Relaxed crystal structures

NpCo2 (R3m), relaxed in r2SCAN:
{"group": "R3m", "cell": {"a": 4.843, "c": 13.175}, "sites": [["Np", "3a", 0, 0, 0], ["Np", "3a", 0, 0, 0.2412], ["Co", "3a", 0, 0, 0.6144], ["Co", "9b", 0.1667, 0.8333, 0.4513]]}

NpFe2 (Fd-3m), relaxed in r2SCAN:
{"group": "Fd-3m", "origin": 2, "cell": {"a": 7.228}, "sites": [["Np", "8a", 0.125, 0.125, 0.125], ["Fe", "16d", 0.5, 0.5, 0.5]]}

NpFe2 (Fd-3m), relaxed in PBE:
{"group": "Fd-3m", "origin": 2, "cell": {"a": 7.026}, "sites": [["Np", "8a", 0.125, 0.125, 0.125], ["Fe", "16d", 0.5, 0.5, 0.5]]}

NpTc2 (R-3m), relaxed in r2SCAN:
{"group": "R-3m", "cell": {"a": 5.113, "c": 14.383}, "sites": [["Np", "6c", 0, 0, 0.3772], ["Tc", "3a", 0, 0, 0], ["Tc", "9d", 0.5, 0, 0.5]]}
